Relaxed structures from a DFT study of these cases:
- an O vacancy near the interface of amorphous HfO2 on amorphous InGaZnO4
- an O vacancy with added F near the interface of amorphous HfO2 on amorphous InGaZnO4

They can include metastable forms and reference structures, such as a clean host or a free molecule. Learned potentials proposed many of the starting structures, and made any amorphous part.

A periodic cell (FGa20Hf40In20O159Zn20, charge +1), relaxed in HSE06:
260
Lattice="11 0 0 0 11 0 0 0 26.3517" pbc="T T T"
O 7.86 1.055 0.044
O 6.054 8.418 0.1
In 1.71 9.324 0.246
O 4.371 5.727 0.426
O 5.166 0.093 0.464
Ga 0.88 4.342 0.722
O 3.431 8.288 0.657
In 9.508 2.173 0.873
O 10.4 5.621 0.894
Zn 5.232 2.029 0.993
O 0.193 7.989 1.123
O 7.663 9.793 1.509
Zn 6.982 7.513 1.591
O 7.195 5.442 1.675
In 4.836 9.579 1.811
In 1.888 1.054 1.922
In 9.706 9.564 1.87
O 0.747 10.311 1.858
O 0.802 2.871 2.006
O 1.852 5.392 1.975
Zn 7.271 0.603 2.065
O 3.659 2.163 2.203
Ga 9.005 5.527 2.233
In 3.632 6.62 2.183
O 8.788 7.466 2.312
O 6.615 2.44 2.356
Ga 0.65 6.781 2.462
O 9.249 0.906 2.649
O 9.246 3.684 2.625
O 5.347 7.764 2.764
O 3.211 10.458 2.823
Zn 2.958 3.791 2.906
Zn 6.177 4.236 2.866
O 1.983 7.843 3.118
O 5.865 10.858 3.397
O 4.507 4.928 3.466
O 10.468 5.943 3.637
Ga 1.642 9.632 3.571
Zn 4.247 0.946 3.707
Zn 8.157 2.474 3.821
In 0.115 3.869 3.789
O 10.294 9.319 3.929
O 1.23 0.622 4.096
O 7.655 6.001 4.502
In 9.107 7.62 4.512
In 10.203 0.397 4.59
O 2.007 4.03 4.594
In 5.787 7.18 4.717
Ga 6.848 10.385 4.849
O 6.803 3.264 5.05
O 3.686 6.869 4.98
O 7.268 8.648 4.983
O 8.194 0.663 5.239
O 10.224 2.651 5.182
O 3.761 1.707 5.405
O 2.077 9.466 5.434
In 3.627 4.869 5.561
Ga 7.267 4.831 5.864
In 2.031 0.634 6.081
Zn 5.461 2.157 6.062
Ga 3.013 8.062 6.153
O 6.012 0.101 6.342
O 5.641 5.619 6.3
O 9.922 7.534 6.449
O 10.974 10.775 6.504
Zn 0.384 8.833 6.73
O 4.745 8.523 6.753
Ga 10.639 3.077 6.926
Ga 7.777 0.991 7.084
O 8.355 4.914 7.348
O 0.104 4.789 7.372
O 1.814 7.489 7.402
Ga 4.907 10.186 7.497
O 1.002 1.942 7.608
O 3.286 4.545 7.595
Ga 9.789 6.105 7.551
O 6.486 2.237 7.728
Zn 5.576 7.001 7.697
O 3.18 10.805 7.729
O 9.215 2.183 7.76
Zn 1.738 5.669 8.099
O 8.497 10.649 8.121
In 10.425 0.44 8.458
O 7.215 7.301 8.638
In 7.765 3.516 8.886
O 0.647 9.628 8.864
Zn 2.123 2.351 9.069
O 5.795 10.43 9.064
In 7.607 9.189 9.231
Ga 4.239 4.588 9.255
O 4.549 6.503 9.261
O 10.374 6.674 9.276
Ga 2.419 10.088 9.264
Zn 5.572 1.433 9.467
O 3.967 2.722 9.562
O 6.109 4.502 9.967
Ga 10.966 8.332 10.002
O 3.643 8.978 10.047
O 2.45 5.49 10.116
O 2.126 0.552 10.31
O 7.254 2.042 10.341
O 9.232 4 10.281
O 10.13 1.011 10.488
In 6.361 6.596 10.513
O 9.347 9.039 10.506
Ga 3.22 7.199 10.554
Ga 9.684 5.711 10.727
O 1.379 2.965 10.817
O 1.412 7.904 11.085
O 6.535 8.778 11.068
Ga 4.987 9.868 11.097
O 5.048 0.704 11.28
In 8.271 0.655 11.441
O 8.221 6.464 11.427
Zn 0.728 0.312 11.631
In 3.398 1.881 11.567
In 10.434 2.926 11.576
Ga 1.824 4.571 11.663
Zn 6.741 3.271 11.845
O 10.996 5.134 11.899
O 4.596 6.744 11.9
O 3.533 3.941 12.117
In 8.596 8.329 12.392
O 0.219 9.818 12.641
O 4.346 9.456 12.799
Ga 4.52 5.221 12.908
O 7.612 1.931 13
Ga 1.017 8.207 12.969
O 8.254 10.351 12.961
O 10.734 1.546 13.082
O 2.543 0.985 13.237
O 6.116 4.389 13.244
O 1.998 6.559 13.398
O 10.364 7.341 13.37
Zn 5.591 8.272 13.535
O 1.247 3.857 13.565
O 7.32 7.709 13.856
Zn 10.076 10.706 13.886
F 9.54 4.31 14.091
Hf 0.22 5.591 14.089
Zn 3.261 10.307 14.087
Hf 1.318 2.059 14.432
Hf 7.278 1.009 14.728
O 1.869 8.764 14.682
O 4.254 5.481 14.756
O 5.566 2.269 15.183
Hf 2.98 7.082 15.249
Zn 8.321 6.99 15.261
O 4.713 8.16 15.345
Hf 5.764 4.269 15.356
O 8.831 10.893 15.42
O 0.543 0.242 15.47
O 5.92 10.789 15.724
O 8.307 2.376 15.807
O 2.749 2.522 15.849
O 1.527 5.671 15.795
O 10.019 6.039 15.84
O 0.009 2.727 15.938
O 7.383 5.296 15.852
O 3.209 10.713 15.989
Hf 9.18 4.168 16.291
Hf 4.417 1.228 16.54
Hf 9.925 1.084 16.578
O 7.657 8.162 16.737
Hf 1.339 9.727 16.654
Hf 5.848 9.007 16.778
O 2.42 7.809 17.117
O 10.8 8.239 17.105
O 5.411 4.256 17.349
Hf 1.715 3.309 17.473
Hf 0.601 6.416 17.475
O 10.86 4.357 17.601
O 10.444 10.576 17.848
O 5.207 7.355 17.906
O 5.777 1.416 18.034
O 8.325 4.506 18.045
Hf 6.702 5.94 18.205
Hf 9.068 8.761 18.168
O 9.337 1.974 18.308
O 3.414 2.252 18.251
O 2.233 10.255 18.318
O 2.078 5.13 18.525
O 5.066 9.871 18.488
O 7.928 10.371 18.571
O 0.982 1.999 18.706
Hf 3.536 8.466 19.015
Hf 5.165 3.148 19.149
O 8.119 7.142 19.104
Hf 9.865 3.77 19.343
O 10.585 6.067 19.322
O 1.633 7.735 19.635
Hf 9.651 0.436 19.656
Hf 2.513 0.807 19.689
Hf 6.284 0.226 19.752
O 5.852 5.17 19.759
O 9.965 8.847 19.996
O 6.793 2.427 20.155
O 4.505 1.234 20.355
Hf 1.391 5.746 20.386
O 0.492 0.123 20.596
O 8.653 4.75 20.578
O 4.233 7.524 20.626
O 2.975 9.869 20.584
O 0.449 4.017 20.749
O 9.691 2.194 20.776
O 4.119 3.792 20.795
O 8.093 0.154 20.92
Hf 9.249 6.693 20.898
Hf 0.783 9.081 21.036
O 2.243 1.946 21.395
O 5.963 9.9 21.419
Hf 4.649 5.672 21.634
Hf 7.478 3.513 21.708
O 0.17 7.004 21.729
O 7.872 7.816 21.822
Hf 0.371 2.224 21.899
O 2.534 5.91 22.005
Hf 4.095 2.299 22.323
O 6.509 5.183 22.302
Hf 4.17 9.2 22.252
Hf 7.891 9.76 22.386
O 2.069 8.667 22.588
O 10.055 9.532 22.566
O 4.017 0.191 22.831
O 6.127 2.393 22.86
O 8.974 5.7 22.869
O 5.073 7.372 23.071
O 8.652 2.935 23.245
O 4.138 4.263 23.219
O 0.589 0.807 23.458
O 0.373 3.382 23.533
Hf 7.252 6.719 23.548
Hf 1.523 6.952 23.466
O 8.497 0.104 24.002
O 7.251 8.75 24.1
O 3.232 2.08 24.282
Hf 9.674 4.426 24.341
Hf 10.379 10.407 24.372
O 3.955 9.249 24.487
O 6.102 0.301 24.567
Hf 7.271 2 24.578
O 0.091 6.016 24.604
O 2.956 6.337 24.696
Hf 4.106 0.221 24.866
O 5.89 5.85 24.88
O 0.613 8.623 24.891
Hf 1.185 2.052 25.016
Hf 3.997 4.361 25.187
O 8.488 6.322 25.268
Hf 4.581 7.424 25.317
O 8.241 3.586 25.615
O 5.556 3.065 25.714
Hf 7.275 10.026 25.777
O 10.767 0.805 25.913
O 10.738 3.348 25.941
Hf 10.15 7.272 25.868
O 9.294 9.237 25.878
O 2.257 3.683 25.998
O 2.361 0.375 26.115
Zn 6.891 4.858 26.219

A periodic cell (Ga20Hf40In20O160Zn20), relaxed in r2SCAN:
260
Lattice="11 0 0 0 11 0 0 0 26.3517" pbc="T T T"
O 7.8 1.04 0.047
O 6.018 8.39 0.108
In 1.697 9.311 0.216
O 5.14 0.077 0.442
O 4.352 5.703 0.437
Ga 0.858 4.342 0.711
O 3.409 8.264 0.669
In 9.46 2.191 0.857
O 10.363 5.609 0.913
Zn 5.221 2.013 0.983
O 0.198 7.974 1.109
O 7.599 9.782 1.532
Zn 6.98 7.553 1.617
O 7.172 5.464 1.707
In 4.816 9.576 1.815
O 0.741 10.307 1.84
In 1.872 1.059 1.9
In 9.686 9.602 1.852
O 0.759 2.866 1.986
O 1.833 5.377 1.982
Zn 7.251 0.608 2.066
O 3.654 2.169 2.19
In 3.626 6.611 2.212
O 6.613 2.447 2.333
Ga 8.98 5.538 2.276
O 8.795 7.492 2.307
Ga 0.641 6.783 2.462
O 9.248 0.869 2.611
O 9.215 3.681 2.65
O 5.345 7.769 2.787
O 3.196 10.464 2.831
Zn 2.951 3.785 2.911
Zn 6.158 4.228 2.869
O 1.97 7.838 3.14
O 5.84 10.886 3.397
O 4.497 4.914 3.474
Ga 1.609 9.634 3.575
Zn 4.223 0.961 3.714
O 10.457 5.955 3.652
Zn 8.13 2.478 3.835
In 0.112 3.874 3.783
O 10.345 9.341 3.922
O 1.241 0.657 4.081
O 7.679 6.028 4.504
In 9.136 7.653 4.517
In 10.212 0.431 4.585
O 2.003 4.022 4.599
In 5.796 7.215 4.751
Ga 6.848 10.421 4.835
O 6.779 3.295 5.036
O 3.683 6.859 4.978
O 7.298 8.69 4.976
O 8.188 0.721 5.204
O 10.221 2.664 5.191
O 3.764 1.772 5.396
O 2.09 9.484 5.438
In 3.64 4.847 5.584
Ga 7.289 4.849 5.864
In 2.044 0.667 6.085
Zn 5.456 2.187 6.085
Ga 3.027 8.067 6.15
O 6.019 0.137 6.332
O 5.662 5.633 6.316
O 9.953 7.588 6.455
O 10.995 10.819 6.496
O 4.785 8.529 6.723
Zn 0.419 8.878 6.753
Ga 10.663 3.115 6.928
Ga 7.8 1.022 7.074
O 0.146 4.83 7.348
O 8.399 4.927 7.332
O 1.844 7.515 7.424
Ga 9.82 6.14 7.535
Ga 4.938 10.194 7.494
O 1.032 1.986 7.619
O 3.295 4.564 7.625
O 6.511 2.268 7.726
Zn 5.623 7.021 7.706
O 3.216 10.826 7.716
O 9.237 2.207 7.751
Zn 1.76 5.705 8.147
O 8.545 10.657 8.061
In 10.461 0.483 8.475
O 7.283 7.312 8.616
O 0.693 9.659 8.826
In 7.815 3.53 8.903
O 5.846 10.456 9.047
Zn 2.138 2.422 9.088
O 10.457 6.713 9.242
In 7.667 9.217 9.216
Ga 4.273 4.602 9.29
O 4.618 6.52 9.27
Ga 2.463 10.117 9.265
Zn 5.624 1.461 9.473
O 4.01 2.729 9.537
O 6.165 4.501 9.985
Ga 0.022 8.37 9.983
O 3.714 8.997 10.004
O 2.507 5.532 10.128
O 9.346 4.024 10.218
O 2.14 0.58 10.302
O 7.341 2.018 10.349
O 10.192 1.051 10.501
In 6.435 6.608 10.521
O 9.417 9.104 10.497
Ga 3.29 7.23 10.566
Ga 9.768 5.736 10.687
O 1.462 3.029 10.855
O 1.475 7.961 11.063
O 6.612 8.83 11.062
Ga 5.048 9.899 11.07
O 5.072 0.733 11.259
O 8.313 6.501 11.384
In 8.365 0.613 11.502
Zn 0.754 0.299 11.634
In 3.419 1.917 11.569
In 10.497 3.007 11.634
Ga 1.926 4.661 11.748
Zn 6.773 3.229 11.846
O 0.065 5.193 11.873
O 4.7 6.764 11.917
O 3.669 3.983 12.055
In 8.685 8.333 12.407
O 4.375 9.448 12.748
O 0.316 9.846 12.721
Ga 4.657 5.213 12.93
O 7.532 1.828 12.999
Ga 1.096 8.194 12.955
O 10.753 1.543 13.075
O 8.427 10.31 13.056
O 2.574 0.984 13.242
O 6.258 4.389 13.248
O 2.104 6.501 13.306
O 10.426 7.379 13.373
O 1.343 3.866 13.519
Zn 5.597 8.225 13.486
O 7.333 7.674 13.798
Zn 3.308 10.302 14.031
Zn 10.132 10.777 13.984
O 9.611 4.36 14.143
Hf 0.128 5.574 14.075
Hf 1.32 2.095 14.376
O 1.965 8.674 14.651
Hf 7.199 1.176 14.821
O 4.341 5.398 14.76
O 5.322 2.221 15.087
Hf 3.037 6.928 15.196
Zn 8.304 7.107 15.287
O 4.728 8.112 15.296
Hf 5.954 4.168 15.381
O 0.628 0.14 15.502
O 8.916 0.419 15.524
O 7.691 2.938 15.659
O 1.501 5.609 15.781
O 5.955 10.816 15.754
O 2.696 2.476 15.855
O 0.007 2.725 15.88
O 9.991 6.185 15.93
O 7.296 5.558 16.004
O 3.301 10.61 15.952
Hf 9.157 4.277 16.151
Hf 4.353 1.222 16.532
Hf 1.476 9.593 16.554
O 7.68 8.401 16.669
Hf 5.794 9.031 16.735
Hf 10.254 1.078 16.819
O 2.466 7.716 17.09
O 10.847 8.295 17.124
O 5.376 4.21 17.334
Hf 1.684 3.328 17.409
Hf 0.572 6.423 17.451
O 10.815 4.337 17.565
O 5.189 7.365 17.898
O 5.708 1.411 18.026
O 8.278 4.52 18.036
O 10.345 10.52 18.039
Hf 6.672 5.915 18.163
Hf 9.049 8.784 18.175
O 9.218 1.977 18.3
O 3.326 2.276 18.29
O 2.247 10.204 18.263
O 0.888 1.801 18.389
O 2.054 5.123 18.511
O 5.022 9.862 18.5
O 7.867 10.352 18.714
O 8.071 7.149 19.044
Hf 3.529 8.416 18.984
Hf 5.104 3.155 19.127
Hf 9.745 3.822 19.28
O 10.54 6.046 19.299
Hf 2.438 0.757 19.645
O 1.597 7.715 19.616
Hf 9.482 0.466 19.727
O 5.778 5.15 19.746
Hf 6.19 0.204 19.77
O 6.729 2.412 20.136
O 9.907 8.725 20.052
O 4.423 1.199 20.35
Hf 1.348 5.71 20.36
O 0.381 0.134 20.587
O 0.433 3.949 20.648
O 8.586 4.785 20.587
O 4.193 7.511 20.631
O 2.888 9.858 20.573
O 9.568 2.256 20.788
O 4.038 3.775 20.786
Hf 9.203 6.732 20.872
O 7.976 0.21 21.04
Hf 0.74 9.059 21.009
O 2.163 1.921 21.338
O 5.883 9.861 21.424
Hf 4.616 5.639 21.604
Hf 7.455 3.467 21.684
O 0.129 6.965 21.727
O 7.785 7.799 21.813
Hf 0.297 2.22 21.87
O 2.491 5.884 21.991
Hf 4.102 9.169 22.246
Hf 4.028 2.28 22.293
O 6.47 5.142 22.296
Hf 7.812 9.74 22.421
O 2.006 8.646 22.582
O 9.973 9.512 22.571
O 3.946 0.165 22.814
O 6.065 2.366 22.835
O 8.94 5.707 22.889
O 5.024 7.352 23.078
O 4.097 4.247 23.213
O 8.594 2.919 23.27
O 0.529 0.798 23.439
O 0.324 3.388 23.497
Hf 7.203 6.687 23.533
Hf 1.475 6.918 23.452
O 8.449 0.076 24.034
O 7.202 8.712 24.126
O 3.163 2.063 24.242
Hf 9.624 4.418 24.342
Hf 10.334 10.392 24.366
O 6.059 0.263 24.529
O 3.891 9.235 24.501
Hf 7.194 1.996 24.58
O 0.049 6 24.62
O 2.912 6.322 24.701
Hf 4.061 0.216 24.843
O 5.846 5.807 24.875
O 0.56 8.61 24.876
Hf 1.139 2.046 24.993
Hf 3.982 4.34 25.182
O 8.432 6.301 25.298
Hf 4.542 7.403 25.318
O 5.503 2.987 25.665
O 8.195 3.574 25.65
Hf 7.223 10.016 25.784
O 10.723 0.805 25.908
O 10.711 3.358 25.919
Hf 10.111 7.26 25.885
O 9.253 9.232 25.911
O 2.233 3.667 25.99
O 2.328 0.383 26.099
Zn 6.927 4.941 26.231

A periodic cell (FGa20Hf40In20O160Zn20, charge -1), relaxed in r2SCAN:
261
Lattice="11 0 0 0 11 0 0 0 26.3517" pbc="T T T"
O 7.893 1.066 0.066
O 6.047 8.447 0.12
In 1.724 9.346 0.237
O 5.178 0.132 0.512
O 4.358 5.756 0.491
Ga 0.864 4.375 0.714
O 3.423 8.303 0.738
In 9.539 2.208 0.869
O 10.394 5.65 0.945
Zn 5.236 2.071 1
O 0.189 8.012 1.125
Zn 6.969 7.504 1.577
O 7.631 9.804 1.562
O 7.182 5.441 1.667
In 4.844 9.594 1.847
In 1.882 1.073 1.917
In 9.697 9.597 1.859
O 0.74 10.329 1.862
O 0.732 2.865 1.979
O 1.833 5.383 2.009
Zn 7.27 0.635 2.057
O 3.657 2.182 2.214
Ga 8.978 5.542 2.261
In 3.612 6.642 2.261
O 8.768 7.479 2.326
O 6.614 2.451 2.374
Ga 0.615 6.785 2.458
O 9.216 3.697 2.647
O 9.254 0.909 2.654
Zn 6.166 4.247 2.846
O 5.366 7.768 2.802
Zn 2.938 3.807 2.889
O 3.198 10.466 2.864
O 1.939 7.839 3.157
O 5.846 10.891 3.404
O 4.505 4.891 3.479
Ga 1.598 9.638 3.58
Zn 4.229 0.967 3.722
O 10.448 5.959 3.672
Zn 8.133 2.479 3.837
In 0.094 3.872 3.788
O 10.319 9.327 3.933
O 1.219 0.651 4.107
O 7.661 6 4.531
In 9.119 7.631 4.523
In 10.184 0.413 4.593
O 1.985 4.009 4.589
In 5.79 7.197 4.764
Ga 6.836 10.395 4.839
O 3.664 6.823 4.936
O 7.287 8.668 5.01
O 6.782 3.262 5.059
O 8.166 0.685 5.238
O 10.184 2.664 5.196
O 3.732 1.758 5.406
O 2.049 9.448 5.443
In 3.647 4.803 5.552
Ga 7.261 4.817 5.886
In 2.015 0.643 6.094
Zn 5.429 2.17 6.069
Ga 2.982 8.014 6.112
O 5.959 0.096 6.322
O 5.633 5.607 6.317
O 9.906 7.541 6.482
O 10.953 10.764 6.498
O 4.744 8.468 6.703
Zn 0.382 8.819 6.766
Ga 10.618 3.074 6.941
Ga 7.728 0.981 7.086
O 0.066 4.785 7.424
O 8.334 4.896 7.388
O 1.815 7.438 7.394
Ga 4.867 10.141 7.462
O 0.988 1.946 7.602
O 3.272 4.492 7.574
Ga 9.748 6.113 7.583
O 6.452 2.242 7.714
Zn 5.543 6.965 7.726
O 3.132 10.726 7.705
O 9.182 2.175 7.763
Zn 1.737 5.617 8.089
O 8.449 10.598 8.069
In 10.39 0.403 8.44
O 7.193 7.257 8.672
O 0.581 9.54 8.828
In 7.782 3.465 8.921
O 5.742 10.398 9.031
Zn 2.007 2.287 9.161
O 4.497 6.435 9.246
In 7.549 9.179 9.246
Ga 2.366 9.99 9.25
Ga 4.189 4.524 9.258
O 10.242 6.682 9.322
Zn 5.491 1.376 9.437
O 3.922 2.664 9.543
O 6.083 4.465 9.996
O 3.628 8.897 10
O 2.394 5.378 10.098
Ga 10.88 8.339 10.065
O 2.129 0.465 10.27
O 7.164 1.948 10.277
O 10.082 0.928 10.407
In 6.319 6.578 10.55
Ga 3.143 7.125 10.532
O 9.023 3.955 10.563
O 9.255 9.038 10.594
Ga 9.62 5.682 10.765
O 1.323 2.758 10.936
O 1.382 7.885 11.042
O 6.473 8.745 11.068
Ga 4.914 9.815 11.107
O 5.037 0.645 11.292
In 8.301 0.621 11.354
Zn 0.638 0.572 11.554
In 3.373 1.825 11.559
Ga 1.696 4.407 11.64
O 8.173 6.423 11.599
Zn 6.756 3.308 11.709
O 10.99 5.211 11.885
O 4.53 6.722 11.859
O 3.481 3.896 12.141
In 9.876 3.189 12.412
In 8.562 8.421 12.543
O 0.265 9.896 12.528
O 4.243 9.384 12.79
O 7.93 2.132 12.872
Ga 4.45 5.213 12.878
Ga 1.052 8.276 12.94
O 7.978 10.456 12.99
O 6.179 4.513 13.123
O 10.763 1.499 13.169
O 2.618 0.964 13.286
O 2 6.646 13.393
O 10.37 7.463 13.352
Zn 5.519 8.236 13.527
O 1.131 3.867 13.56
Zn 7.76 5.745 13.732
O 7.213 7.573 13.836
O 9.362 4.542 13.95
Zn 10.329 10.653 13.969
Hf 0.185 5.69 14.101
Zn 3.265 10.288 14.14
Hf 1.415 2.072 14.44
Hf 7.407 0.899 14.593
O 4.238 5.481 14.703
O 1.855 8.818 14.702
O 5.636 2.209 15.01
Hf 2.968 7.106 15.257
O 4.72 8.155 15.35
O 8.971 10.814 15.339
Hf 5.645 4.189 15.378
O 0.679 0.259 15.481
O 8.402 2.279 15.706
O 7.324 5.148 15.702
O 1.576 5.656 15.737
O 6.082 10.771 15.69
O 2.861 2.572 15.807
O 0.066 2.727 15.894
O 10.122 5.943 15.878
O 3.336 10.706 16.034
Hf 9.176 4.165 16.193
Hf 4.516 1.233 16.481
Hf 9.993 1.083 16.552
Hf 1.345 9.681 16.723
Hf 5.883 8.983 16.785
O 7.571 8.012 16.89
O 2.433 7.818 17.117
O 10.825 8.205 17.1
O 5.314 4.195 17.283
Hf 1.721 3.276 17.45
Hf 0.513 6.299 17.4
O 10.795 4.24 17.627
O 10.549 10.552 17.773
O 5.864 1.421 17.962
O 8.328 4.527 17.972
O 5.161 7.347 17.959
Hf 6.845 6.03 18.104
Hf 9.08 8.71 18.122
O 3.477 2.268 18.247
O 9.36 1.904 18.282
O 1.949 5.088 18.349
O 2.311 10.211 18.349
O 5.143 9.876 18.51
O 7.991 10.357 18.486
O 1.041 1.892 18.642
Hf 3.632 8.447 19.043
Hf 5.289 3.12 19.095
O 8.189 7.137 19.183
O 10.621 6.107 19.333
Hf 9.815 3.703 19.352
Hf 9.784 0.345 19.625
O 6.196 5.027 19.619
Hf 6.389 0.224 19.715
Hf 2.619 0.797 19.663
O 1.762 7.747 19.722
O 10.063 9.03 19.93
O 6.968 2.343 20.025
F 3.546 5.382 19.978
O 4.602 1.216 20.32
Hf 1.481 5.75 20.335
O 0.647 0.163 20.641
O 3.041 9.915 20.626
O 9.844 2.094 20.725
O 0.492 4.01 20.682
O 8.707 4.691 20.689
O 4.367 7.689 20.765
O 8.192 0.105 20.854
Hf 9.279 6.643 20.956
Hf 0.871 9.101 21.031
O 4.919 3.666 21.082
O 2.393 2.114 21.301
O 6.022 9.982 21.47
Hf 7.138 3.643 21.579
Hf 4.556 5.755 21.746
O 0.183 7.055 21.728
Hf 0.484 2.212 21.818
O 7.928 7.875 21.832
O 2.467 5.925 22.12
O 6.488 5.418 22.297
Hf 4.208 9.241 22.277
Hf 4.158 2.262 22.39
Hf 7.933 9.804 22.366
O 2.107 8.706 22.632
O 10.103 9.578 22.574
O 4.046 0.227 22.882
O 6.151 2.336 22.924
O 8.998 5.848 22.953
O 8.534 3.107 23.103
O 5.028 7.452 23.194
O 4.077 4.301 23.271
O 0.692 0.813 23.454
O 0.353 3.363 23.488
Hf 1.484 7.003 23.5
Hf 7.255 6.815 23.603
O 8.562 0.228 23.963
O 7.289 8.837 24.117
Hf 9.677 4.397 24.239
O 3.268 2.114 24.348
Hf 10.424 10.449 24.351
Hf 7.379 1.986 24.508
O 6.134 0.314 24.609
O 0.06 6.031 24.635
O 3.907 9.304 24.607
O 2.905 6.385 24.772
Hf 4.134 0.255 24.931
O 5.868 5.871 24.912
O 0.597 8.659 24.9
Hf 1.205 2.092 25.008
Hf 4.009 4.384 25.241
O 8.41 6.417 25.372
Hf 4.542 7.443 25.368
O 8.286 3.578 25.581
O 5.576 3.125 25.765
Hf 7.277 10.053 25.815
O 10.793 0.858 25.907
O 10.752 3.407 25.902
Hf 10.121 7.287 25.882
O 9.303 9.307 25.906
O 2.269 3.701 26.044
O 2.372 0.414 26.158
Zn 6.919 4.846 26.193
